Relaxed structures from a DFT study of trisilylamine adsorbed on W(110), with half a layer of O in threefold hollows (2×1)

They can include metastable forms and reference structures, such as a clean host or a free molecule. Learned potentials proposed many of the starting structures, and made any amorphous part.

A slab (H9NO8Si3W64), relaxed in r2SCAN+rVV10 with the first 32 atoms held:
85
Lattice="10.9511 0 0 -3.6504 10.3248 0 0 0 29" pbc="T T F"
W 0.913 1.291 5
W 3.65 1.291 5
W 6.388 1.291 5
W 9.126 1.291 5
W 0 3.872 5
W 2.738 3.872 5
W 5.476 3.872 5
W 8.213 3.872 5
W -0.913 6.453 5
W 1.825 6.453 5
W 4.563 6.453 5
W 7.301 6.453 5
W -1.825 9.034 5
W 0.913 9.034 5
W 3.65 9.034 5
W 6.388 9.034 5
W 0 0 7.235
W 2.738 0 7.235
W 5.476 0 7.235
W 8.213 0 7.235
W -0.913 2.581 7.235
W 1.825 2.581 7.235
W 4.563 2.581 7.235
W 7.301 2.581 7.235
W -1.825 5.162 7.235
W 0.913 5.162 7.235
W 3.65 5.162 7.235
W 6.388 5.162 7.235
W -2.738 7.744 7.235
W 0 7.744 7.235
W 2.738 7.744 7.235
W 5.476 7.744 7.235
W 0.895 1.306 9.505
W 3.632 1.302 9.459
W 6.379 1.297 9.495
W 9.111 1.303 9.469
W -0.016 3.891 9.514
W 2.719 3.882 9.455
W 5.468 3.879 9.493
W 8.208 3.881 9.473
W -0.915 6.469 9.498
W 1.809 6.472 9.453
W 4.555 6.462 9.494
W 7.29 6.462 9.462
W -1.835 9.048 9.497
W 3.641 9.043 9.497
W 6.369 9.045 9.456
W 0.896 9.055 9.457
W 8.116 7.836 11.646
W 5.372 0.08 11.662
W 10.851 0.076 11.669
W 1.836 2.549 11.704
W 7.281 2.544 11.695
W 9.907 2.62 11.742
W 4.448 2.66 11.66
W 0.927 5.134 11.702
W 6.372 5.133 11.691
W 3.543 5.248 11.653
W 9.005 5.23 11.717
W 0.011 7.713 11.708
W 5.493 7.715 11.714
W 2.644 7.828 11.659
W -0.902 10.295 11.717
W 4.573 10.29 11.709
O 1.339 0.893 12.868
O 6.823 0.895 12.861
O 0.507 3.506 12.879
O 5.908 3.481 12.858
O -0.408 6.095 12.892
O 4.983 6.059 12.857
O -1.401 8.64 12.86
O 4.071 8.637 12.859
H 8.171 5.146 13.477
H 9.315 2.35 13.646
H 1.588 5.167 14.64
Si 9.925 2.621 15.037
Si 8.655 5.282 14.951
H 0.283 1.963 15.184
H -2.082 6.718 15.199
N -0.921 4.325 15.32
H 7.445 4.737 15.612
Si 0.611 5.061 15.751
H 8.879 2.018 15.899
H 0.311 6.415 16.27
H 1.211 4.228 16.821

A slab (H9NO8Si3W64), relaxed in r2SCAN+rVV10 with the first 32 atoms held:
85
Lattice="10.9511 0 0 -3.6504 10.3248 0 0 0 29" pbc="T T F"
W 0.913 1.291 5
W 3.65 1.291 5
W 6.388 1.291 5
W 9.126 1.291 5
W 0 3.872 5
W 2.738 3.872 5
W 5.476 3.872 5
W 8.213 3.872 5
W -0.913 6.453 5
W 1.825 6.453 5
W 4.563 6.453 5
W 7.301 6.453 5
W -1.825 9.034 5
W 0.913 9.034 5
W 3.65 9.034 5
W 6.388 9.034 5
W 0 0 7.235
W 2.738 0 7.235
W 5.476 0 7.235
W 8.213 0 7.235
W -0.913 2.581 7.235
W 1.825 2.581 7.235
W 4.563 2.581 7.235
W 7.301 2.581 7.235
W -1.825 5.162 7.235
W 0.913 5.162 7.235
W 3.65 5.162 7.235
W 6.388 5.162 7.235
W -2.738 7.744 7.235
W 0 7.744 7.235
W 2.738 7.744 7.235
W 5.476 7.744 7.235
W 3.639 1.31 9.446
W 2.72 3.878 9.445
W 1.807 6.465 9.449
W 0.896 9.056 9.449
W 0.898 1.301 9.501
W 6.383 1.298 9.497
W 9.112 1.298 9.461
W -0.024 3.884 9.511
W 5.469 3.882 9.489
W 8.202 3.88 9.474
W -0.923 6.479 9.511
W 4.56 6.463 9.488
W 7.297 6.457 9.48
W 3.642 9.045 9.495
W 6.383 9.04 9.47
W -1.822 9.054 9.49
W 4.454 2.667 11.644
W 3.531 5.232 11.642
W 2.627 7.833 11.648
W 5.386 0.084 11.651
W 10.854 0.091 11.667
W 1.84 2.548 11.704
W 7.289 2.549 11.703
W 9.949 2.664 11.697
W 0.933 5.133 11.702
W 6.346 5.129 11.703
W 0.002 7.705 11.694
W 5.453 7.724 11.7
W -0.9 10.284 11.698
W 4.584 10.303 11.718
W 8.996 5.25 11.8
W 8.087 7.789 11.752
O 4.929 6.076 12.837
O 4.05 8.649 12.849
O 1.336 0.894 12.851
O 6.804 0.886 12.86
O 0.482 3.468 12.868
O 5.886 3.458 12.858
H 8.904 3.665 12.899
O -0.301 6.088 12.921
O -1.294 8.699 12.882
H 7.447 7.717 13.52
Si 8.099 6.252 13.991
H 7.849 3.206 14.882
H -1.768 6.732 14.888
N 6.807 5.635 14.969
H 5.606 7.981 14.988
H 4.246 6.038 15.569
H 5.562 3.431 15.728
Si 6.912 4.038 15.672
Si 5.583 6.668 15.673
H 7.439 4.133 17.059
H 5.882 6.879 17.114

A slab (H9NO8Si3W64), relaxed in r2SCAN+rVV10 with the first 32 atoms held:
85
Lattice="10.9511 0 0 -3.6504 10.3248 0 0 0 29" pbc="T T F"
W 0.913 1.291 5
W 3.65 1.291 5
W 6.388 1.291 5
W 9.126 1.291 5
W 0 3.872 5
W 2.738 3.872 5
W 5.476 3.872 5
W 8.213 3.872 5
W -0.913 6.453 5
W 1.825 6.453 5
W 4.563 6.453 5
W 7.301 6.453 5
W -1.825 9.034 5
W 0.913 9.034 5
W 3.65 9.034 5
W 6.388 9.034 5
W 0 0 7.235
W 2.738 0 7.235
W 5.476 0 7.235
W 8.213 0 7.235
W -0.913 2.581 7.235
W 1.825 2.581 7.235
W 4.563 2.581 7.235
W 7.301 2.581 7.235
W -1.825 5.162 7.235
W 0.913 5.162 7.235
W 3.65 5.162 7.235
W 6.388 5.162 7.235
W -2.738 7.744 7.235
W 0 7.744 7.235
W 2.738 7.744 7.235
W 5.476 7.744 7.235
W 0.903 1.3 9.496
W 3.632 1.3 9.459
W 6.375 1.301 9.501
W 9.107 1.304 9.462
W -0.01 3.88 9.497
W 2.724 3.885 9.468
W 5.459 3.889 9.509
W 8.194 3.881 9.458
W -0.92 6.462 9.496
W 1.817 6.461 9.467
W 4.56 6.467 9.498
W 7.283 6.466 9.457
W -1.835 9.043 9.498
W 0.894 9.045 9.458
W 3.642 9.047 9.498
W 6.372 9.055 9.454
W 5.375 0.08 11.666
W 10.851 0.083 11.663
W 1.829 2.546 11.706
W 4.455 2.648 11.667
W 7.311 2.553 11.713
W 9.931 2.662 11.665
W 0.897 5.132 11.7
W 6.403 5.138 11.711
W 3.52 5.215 11.737
W 9.015 5.247 11.657
W 0.017 7.717 11.717
W 5.49 7.718 11.702
W 2.642 7.83 11.652
W 8.119 7.83 11.655
W -0.897 10.295 11.714
W 4.575 10.299 11.718
O 1.335 0.898 12.857
O 6.804 0.902 12.864
O 0.436 3.484 12.86
O 5.903 3.478 12.859
O -0.493 6.062 12.859
O 5.066 6.11 12.887
O -1.405 8.645 12.858
O 4.079 8.647 12.856
H 2.903 4.878 13.541
H 7.227 5.306 14.472
H 4.096 2.228 14.723
Si 3.317 5.312 14.979
H 3.265 6.784 15.037
N 4.809 4.662 15.486
H 5.92 7.048 15.545
H 6.358 2.542 15.596
Si 6.27 5.611 15.576
Si 4.936 2.932 15.731
H 2.194 4.659 15.696
H 6.949 5.275 16.853
H 4.442 2.57 17.082

A slab (H9NO8Si3W64), relaxed in r2SCAN+rVV10 with the first 32 atoms held:
85
Lattice="10.9511 0 0 -3.6504 10.3248 0 0 0 29" pbc="T T F"
W 0.913 1.291 5
W 3.65 1.291 5
W 6.388 1.291 5
W 9.126 1.291 5
W 0 3.872 5
W 2.738 3.872 5
W 5.476 3.872 5
W 8.213 3.872 5
W -0.913 6.453 5
W 1.825 6.453 5
W 4.563 6.453 5
W 7.301 6.453 5
W -1.825 9.034 5
W 0.913 9.034 5
W 3.65 9.034 5
W 6.388 9.034 5
W 0 0 7.235
W 2.738 0 7.235
W 5.476 0 7.235
W 8.213 0 7.235
W -0.913 2.581 7.235
W 1.825 2.581 7.235
W 4.563 2.581 7.235
W 7.301 2.581 7.235
W -1.825 5.162 7.235
W 0.913 5.162 7.235
W 3.65 5.162 7.235
W 6.388 5.162 7.235
W -2.738 7.744 7.235
W 0 7.744 7.235
W 2.738 7.744 7.235
W 5.476 7.744 7.235
W 9.102 1.298 9.441
W 8.193 3.885 9.439
W 7.291 6.474 9.445
W 6.375 9.056 9.434
W 0.905 1.301 9.484
W 3.638 1.301 9.466
W 6.371 1.304 9.505
W -0.02 3.87 9.472
W 2.726 3.888 9.514
W 5.464 3.902 9.514
W -0.916 6.453 9.486
W 1.831 6.45 9.485
W 4.552 6.461 9.519
W -1.832 9.043 9.48
W 0.904 9.041 9.458
W 3.635 9.04 9.503
W 10.843 0.092 11.637
W 9.931 2.686 11.626
W 9.048 5.263 11.645
W 8.128 7.851 11.629
W 5.379 0.092 11.701
W 1.787 2.554 11.734
W 7.304 2.56 11.697
W 6.411 5.133 11.682
W -0.019 7.724 11.69
W 5.506 7.744 11.668
W 2.645 7.818 11.693
W -0.948 10.296 11.683
W 4.573 10.307 11.695
W 4.432 2.618 11.758
W 0.922 5.148 11.764
W 3.552 5.205 11.912
O 4.138 8.649 12.85
H 1.479 8.76 12.81
O 1.309 0.855 12.856
O 6.886 0.904 12.879
H 4.31 1.042 12.903
O 0.342 3.4 12.888
O 6.032 3.523 12.906
O -0.546 6.092 12.884
O 5.173 6.189 12.881
O -1.397 8.643 12.854
Si 3.516 3.111 14.124
Si 1.848 5.614 14.138
N 3.465 4.891 14.223
H 2.213 2.611 14.642
H 1.975 7.015 14.627
H 0.934 4.879 15.05
H 4.572 2.657 15.068
H 6.003 5.141 15.153
Si 4.633 5.655 15.335
H 4.54 7.126 15.26
H 4.149 5.223 16.676

A slab (H9NO8Si3W64), relaxed in r2SCAN+rVV10 with the first 32 atoms held:
85
Lattice="10.9511 0 0 -3.6504 10.3248 0 0 0 29" pbc="T T F"
W 0.913 1.291 5
W 3.65 1.291 5
W 6.388 1.291 5
W 9.126 1.291 5
W 0 3.872 5
W 2.738 3.872 5
W 5.476 3.872 5
W 8.213 3.872 5
W -0.913 6.453 5
W 1.825 6.453 5
W 4.563 6.453 5
W 7.301 6.453 5
W -1.825 9.034 5
W 0.913 9.034 5
W 3.65 9.034 5
W 6.388 9.034 5
W 0 0 7.235
W 2.738 0 7.235
W 5.476 0 7.235
W 8.213 0 7.235
W -0.913 2.581 7.235
W 1.825 2.581 7.235
W 4.563 2.581 7.235
W 7.301 2.581 7.235
W -1.825 5.162 7.235
W 0.913 5.162 7.235
W 3.65 5.162 7.235
W 6.388 5.162 7.235
W -2.738 7.744 7.235
W 0 7.744 7.235
W 2.738 7.744 7.235
W 5.476 7.744 7.235
W 0.9 1.301 9.501
W 3.632 1.304 9.461
W 6.378 1.299 9.497
W 9.108 1.302 9.461
W -0.019 3.89 9.509
W 2.72 3.881 9.458
W 5.467 3.879 9.497
W 8.2 3.883 9.467
W -0.915 6.467 9.5
W 1.808 6.465 9.458
W 4.556 6.463 9.495
W 7.292 6.461 9.466
W -1.833 9.047 9.496
W 3.64 9.044 9.499
W 6.368 9.047 9.456
W 0.896 9.053 9.456
W 8.114 7.842 11.642
W 5.377 0.083 11.662
W 10.851 0.086 11.665
W 7.309 2.55 11.711
W 1.838 2.552 11.716
W 4.458 2.66 11.663
W 9.937 2.664 11.674
W 0.928 5.134 11.708
W 6.37 5.134 11.693
W 3.54 5.245 11.661
W 9.003 5.214 11.74
W 0.014 7.713 11.706
W 5.489 7.719 11.711
W 2.644 7.827 11.659
W -0.9 10.298 11.717
W 4.58 10.298 11.717
O 1.329 0.899 12.863
O 6.809 0.898 12.858
O 0.437 3.479 12.867
O 5.909 3.483 12.859
O -0.397 6.085 12.893
O 4.99 6.066 12.857
O -1.398 8.645 12.857
O 4.072 8.647 12.859
H 8.151 5.325 13.453
H 7.16 7.925 14.603
H 0.535 8.029 14.693
H -1.136 4.109 14.944
Si 8.77 5.144 14.9
N -1.651 6.655 15.489
H 7.502 4.734 15.551
H 0.826 5.778 15.557
Si 0.046 7.031 15.678
Si 8.131 7.93 15.736
H -2.103 9.224 15.785
H 0.227 7.612 17.032
H 7.378 7.715 16.996

A slab (H9NO8Si3W64), relaxed in r2SCAN+rVV10 with the first 32 atoms held:
85
Lattice="10.9511 0 0 -3.6504 10.3248 0 0 0 29" pbc="T T F"
W 0.913 1.291 5
W 3.65 1.291 5
W 6.388 1.291 5
W 9.126 1.291 5
W 0 3.872 5
W 2.738 3.872 5
W 5.476 3.872 5
W 8.213 3.872 5
W -0.913 6.453 5
W 1.825 6.453 5
W 4.563 6.453 5
W 7.301 6.453 5
W -1.825 9.034 5
W 0.913 9.034 5
W 3.65 9.034 5
W 6.388 9.034 5
W 0 0 7.235
W 2.738 0 7.235
W 5.476 0 7.235
W 8.213 0 7.235
W -0.913 2.581 7.235
W 1.825 2.581 7.235
W 4.563 2.581 7.235
W 7.301 2.581 7.235
W -1.825 5.162 7.235
W 0.913 5.162 7.235
W 3.65 5.162 7.235
W 6.388 5.162 7.235
W -2.738 7.744 7.235
W 0 7.744 7.235
W 2.738 7.744 7.235
W 5.476 7.744 7.235
W 3.63 1.302 9.444
W 1.806 6.475 9.448
W 0.894 1.305 9.506
W 6.381 1.3 9.485
W 9.112 1.294 9.472
W -0.012 3.888 9.504
W 2.707 3.891 9.456
W 5.47 3.878 9.486
W 8.204 3.869 9.48
W -0.912 6.452 9.52
W 4.56 6.465 9.482
W 7.301 6.458 9.453
W -1.835 9.039 9.506
W 3.649 9.042 9.487
W 6.389 9.039 9.464
W 0.896 9.053 9.466
W 4.445 2.663 11.645
W 3.539 5.285 11.639
W 2.682 7.846 11.618
W 2.735 0 11.692
W 10.858 0.064 11.692
W 5.378 0.161 11.654
W 7.257 2.533 11.73
W 1.815 2.586 11.709
W 9.908 2.65 11.744
W 6.381 5.128 11.694
W 0.953 5.174 11.74
W 8.962 5.217 11.702
W -0.004 7.704 11.714
W 5.518 7.724 11.694
W 8.182 7.796 11.692
W 4.565 10.29 11.71
H 1.498 8.822 12.716
O 5.817 3.482 12.848
O 4.968 6.058 12.829
O 1.374 0.919 12.861
O 6.845 0.864 12.905
H 9.698 0.948 12.857
O 0.526 3.541 12.928
O 4.131 8.602 12.854
O -1.341 8.699 12.885
O 0.435 6.388 13.372
Si 8.914 3.368 14.021
N 9.063 5.168 14.109
H 7.652 7.398 14.482
H 7.569 3.088 14.593
H 6.448 5.276 14.562
Si -0.392 5.902 14.691
Si 7.694 5.973 14.911
H 9.879 2.788 14.994
H 0.409 4.946 15.477
H -0.767 7.094 15.484
H 7.916 5.901 16.38

A slab (H9NO8Si3W64), relaxed in rev-vdW-DF2 with the first 32 atoms held:
85
Lattice="10.9873 0 0 -3.6624 10.3589 0 0 0 29.0957" pbc="T T F"
W 0.916 1.295 5.017
W 3.662 1.295 5.017
W 6.409 1.295 5.017
W 9.156 1.295 5.017
W 0 3.885 5.017
W 2.747 3.885 5.017
W 5.494 3.885 5.017
W 8.24 3.885 5.017
W -0.916 6.474 5.017
W 1.831 6.474 5.017
W 4.578 6.474 5.017
W 7.325 6.474 5.017
W -1.831 9.064 5.017
W 0.916 9.064 5.017
W 3.662 9.064 5.017
W 6.409 9.064 5.017
W 0 0 7.259
W 2.747 0 7.259
W 5.494 0 7.259
W 8.24 0 7.259
W -0.916 2.59 7.259
W 1.831 2.59 7.259
W 4.578 2.59 7.259
W 7.325 2.59 7.259
W -1.831 5.179 7.259
W 0.916 5.179 7.259
W 3.662 5.179 7.259
W 6.409 5.179 7.259
W -2.747 7.77 7.259
W 0 7.77 7.259
W 2.747 7.77 7.259
W 5.494 7.77 7.259
W 0.898 1.31 9.533
W 3.643 1.307 9.488
W 6.398 1.301 9.524
W 9.14 1.309 9.497
W -0.018 3.902 9.543
W 2.727 3.897 9.484
W 5.484 3.891 9.522
W 8.233 3.895 9.501
W -0.92 6.489 9.528
W 1.814 6.495 9.482
W 4.569 6.483 9.524
W 7.314 6.485 9.49
W -1.842 9.078 9.527
W 0.897 9.086 9.485
W 3.653 9.074 9.526
W 6.389 9.076 9.485
W 5.385 0.087 11.701
W 10.882 0.082 11.704
W 1.835 2.563 11.735
W 7.302 2.557 11.729
W 4.457 2.677 11.699
W 0.924 5.158 11.733
W 6.388 5.153 11.722
W 3.55 5.273 11.692
W 0.006 7.745 11.74
W 5.506 7.745 11.747
W 2.646 7.862 11.695
W 8.14 7.867 11.685
W -0.911 10.335 11.75
W 4.582 10.329 11.743
W 9.935 2.635 11.774
W 9.032 5.248 11.754
O 1.343 0.903 12.913
O 6.844 0.903 12.906
O 0.503 3.528 12.917
O 5.926 3.497 12.903
O -0.412 6.12 12.932
O 5.002 6.084 12.901
O -1.404 8.673 12.906
O 4.088 8.671 12.903
H 8.206 5.167 13.543
H 9.401 2.317 13.735
H 1.582 5.165 14.737
Si 8.645 5.27 15.041
Si 9.969 2.613 15.146
H 0.315 1.988 15.308
H -2.156 6.712 15.326
N -0.942 4.333 15.416
H 7.431 4.675 15.672
Si 0.588 5.104 15.847
H 8.925 1.997 16.016
H 0.264 6.481 16.309
H 1.177 4.31 16.964

A slab (H9NO8Si3W64), relaxed in vdW-DF2 with the first 32 atoms held:
85
Lattice="11.2424 0 0 -3.7475 10.5994 0 0 0 29.7714" pbc="T T F"
W 0.937 1.325 5.133
W 3.747 1.325 5.133
W 6.558 1.325 5.133
W 9.369 1.325 5.133
W 0 3.975 5.133
W 2.811 3.975 5.133
W 5.622 3.975 5.133
W 8.431 3.975 5.133
W -0.937 6.625 5.133
W 1.873 6.625 5.133
W 4.684 6.625 5.133
W 7.495 6.625 5.133
W -1.874 9.274 5.133
W 0.937 9.274 5.133
W 3.747 9.274 5.133
W 6.558 9.274 5.133
W 0 0 7.428
W 2.811 0 7.428
W 5.622 0 7.428
W 8.431 0 7.428
W -0.937 2.65 7.428
W 1.873 2.65 7.428
W 4.684 2.65 7.428
W 7.495 2.65 7.428
W -1.874 5.299 7.428
W 0.937 5.299 7.428
W 3.747 5.299 7.428
W 6.558 5.299 7.428
W -2.811 7.95 7.428
W 0 7.95 7.428
W 2.811 7.95 7.428
W 5.622 7.95 7.428
W 3.727 1.341 9.713
W 9.348 1.335 9.709
W 2.79 3.985 9.709
W 8.416 3.991 9.719
W 1.855 6.64 9.707
W 7.484 6.635 9.716
W 0.919 9.296 9.704
W 6.539 9.287 9.709
W 0.926 1.335 9.755
W 6.55 1.335 9.751
W -0.013 3.99 9.758
W 5.612 3.983 9.751
W -0.943 6.635 9.758
W 4.677 6.634 9.75
W -1.881 9.287 9.753
W 3.739 9.284 9.752
W 5.503 0.092 11.974
W 11.126 0.088 11.979
W 1.896 2.618 12.027
W 7.514 2.61 12.017
W 4.56 2.738 11.977
W 10.183 2.727 11.968
W 0.962 5.269 12.014
W 6.557 5.262 12.007
W 3.619 5.391 11.97
W 9.22 5.361 12.043
W 0.031 7.923 12.014
W 5.652 7.918 12.026
W 2.7 8.045 11.966
W 8.32 8.042 11.967
W -0.912 10.57 12.029
W 4.713 10.565 12.025
O 1.368 0.919 13.19
O 6.996 0.916 13.18
O 0.437 3.568 13.185
O 6.07 3.57 13.184
O 5.122 6.216 13.181
O -0.418 6.27 13.196
O -1.432 8.869 13.181
O 4.186 8.868 13.182
H 8.754 5.038 14.093
H 1.716 5.585 15.206
H 9.977 2.243 15.397
Si 8.991 5.281 15.589
H 8.804 6.728 15.795
H 1.021 2.719 16.094
N -0.687 4.742 16.093
H 7.924 4.468 16.215
H 0.214 7.23 16.162
Si -0.408 3.006 16.334
Si 0.694 5.836 16.25
H 1.33 5.596 17.567
H -0.762 2.616 17.718

A slab (H9NO8Si3W64), relaxed in rev-vdW-DF2 with the first 32 atoms held:
85
Lattice="10.9873 0 0 -3.6624 10.3589 0 0 0 29.0957" pbc="T T F"
W 0.916 1.295 5.017
W 3.662 1.295 5.017
W 6.409 1.295 5.017
W 9.156 1.295 5.017
W 0 3.885 5.017
W 2.747 3.885 5.017
W 5.494 3.885 5.017
W 8.24 3.885 5.017
W -0.916 6.474 5.017
W 1.831 6.474 5.017
W 4.578 6.474 5.017
W 7.325 6.474 5.017
W -1.831 9.064 5.017
W 0.916 9.064 5.017
W 3.662 9.064 5.017
W 6.409 9.064 5.017
W 0 0 7.259
W 2.747 0 7.259
W 5.494 0 7.259
W 8.24 0 7.259
W -0.916 2.59 7.259
W 1.831 2.59 7.259
W 4.578 2.59 7.259
W 7.325 2.59 7.259
W -1.831 5.179 7.259
W 0.916 5.179 7.259
W 3.662 5.179 7.259
W 6.409 5.179 7.259
W -2.747 7.77 7.259
W 0 7.77 7.259
W 2.747 7.77 7.259
W 5.494 7.77 7.259
W 0.897 1.309 9.536
W 3.641 1.308 9.474
W 6.402 1.303 9.513
W 9.142 1.299 9.499
W -0.013 3.9 9.532
W 2.714 3.905 9.485
W 5.488 3.89 9.516
W 8.231 3.883 9.508
W -0.915 6.472 9.547
W 1.81 6.497 9.476
W 4.573 6.486 9.513
W 7.325 6.48 9.482
W -1.842 9.069 9.536
W 0.899 9.085 9.498
W 3.662 9.071 9.515
W 6.409 9.069 9.492
W 2.741 0.002 11.727
W 10.893 0.065 11.727
W 5.391 0.168 11.695
W 1.812 2.596 11.742
W 4.452 2.678 11.683
W 6.4 5.146 11.726
W 8.989 5.24 11.746
W 3.546 5.306 11.676
W -0.01 7.734 11.745
W 5.534 7.752 11.727
W 8.204 7.826 11.726
W 2.69 7.88 11.656
W 4.573 10.326 11.743
W 7.274 2.542 11.761
W 9.935 2.662 11.777
W 0.95 5.195 11.773
H 1.505 8.854 12.764
O 1.379 0.923 12.906
H 9.729 0.959 12.895
O 5.841 3.493 12.893
O 4.988 6.079 12.873
O 4.147 8.635 12.901
O -1.347 8.725 12.93
O 6.869 0.872 12.952
O 0.525 3.557 12.971
O 0.443 6.413 13.406
Si 8.941 3.372 14.071
N 9.08 5.192 14.141
H 7.647 7.423 14.534
H 6.453 5.273 14.643
H 7.595 3.092 14.663
Si -0.401 5.929 14.735
Si 7.702 5.993 14.97
H 9.925 2.809 15.052
H 0.401 4.964 15.525
H -0.771 7.137 15.521
H 7.966 5.922 16.44

A slab (H9NO8Si3W64), relaxed in vdW-DF2 with the first 32 atoms held:
85
Lattice="11.2424 0 0 -3.7475 10.5994 0 0 0 29.7714" pbc="T T F"
W 0.937 1.325 5.133
W 3.747 1.325 5.133
W 6.558 1.325 5.133
W 9.369 1.325 5.133
W 0 3.975 5.133
W 2.811 3.975 5.133
W 5.622 3.975 5.133
W 8.431 3.975 5.133
W -0.937 6.625 5.133
W 1.873 6.625 5.133
W 4.684 6.625 5.133
W 7.495 6.625 5.133
W -1.874 9.274 5.133
W 0.937 9.274 5.133
W 3.747 9.274 5.133
W 6.558 9.274 5.133
W 0 0 7.428
W 2.811 0 7.428
W 5.622 0 7.428
W 8.431 0 7.428
W -0.937 2.65 7.428
W 1.873 2.65 7.428
W 4.684 2.65 7.428
W 7.495 2.65 7.428
W -1.874 5.299 7.428
W 0.937 5.299 7.428
W 3.747 5.299 7.428
W 6.558 5.299 7.428
W -2.811 7.95 7.428
W 0 7.95 7.428
W 2.811 7.95 7.428
W 5.622 7.95 7.428
W 3.725 1.337 9.694
W 6.553 1.337 9.737
W 9.358 1.331 9.722
W 2.781 3.997 9.709
W 5.619 3.98 9.737
W 8.431 3.977 9.731
W 4.679 6.638 9.739
W 7.492 6.634 9.697
W 1.855 6.652 9.695
W 0.92 9.296 9.718
W 3.748 9.283 9.746
W 6.559 9.279 9.713
W 0.913 1.343 9.767
W -0.006 3.994 9.762
W -0.933 6.624 9.779
W -1.886 9.283 9.758
W 2.739 8.051 11.938
W 11.13 0.082 12.015
W 5.49 0.164 11.969
W 7.454 2.587 12.021
W 1.876 2.652 12.017
W 4.549 2.728 11.958
W 0.988 5.311 12.05
W 6.562 5.254 11.991
W 3.621 5.446 11.952
W 9.178 5.358 12.001
W -0.008 7.903 12.015
W 5.688 7.928 12.005
W 8.382 8.015 11.986
W -0.932 10.592 11.997
W 4.682 10.551 12.004
W 10.136 2.72 12.093
H 1.621 9.086 13.072
O 1.437 0.938 13.187
O 7.034 0.884 13.217
H 10.111 1.102 13.239
O 5.99 3.559 13.165
O 5.126 6.201 13.157
O 4.252 8.829 13.174
O -1.39 8.909 13.207
O 0.579 3.646 13.257
O 0.349 6.517 13.703
Si 9.249 3.42 14.503
N 9.281 5.259 14.624
H 7.923 3.052 15.061
Si -0.438 6.07 15.095
H 6.647 5.272 15.162
H 7.793 7.412 15.187
H -0.99 2.901 15.47
Si 7.883 5.975 15.527
H -0.785 7.291 15.845
H 0.428 5.168 15.872
H 8.144 5.817 16.978
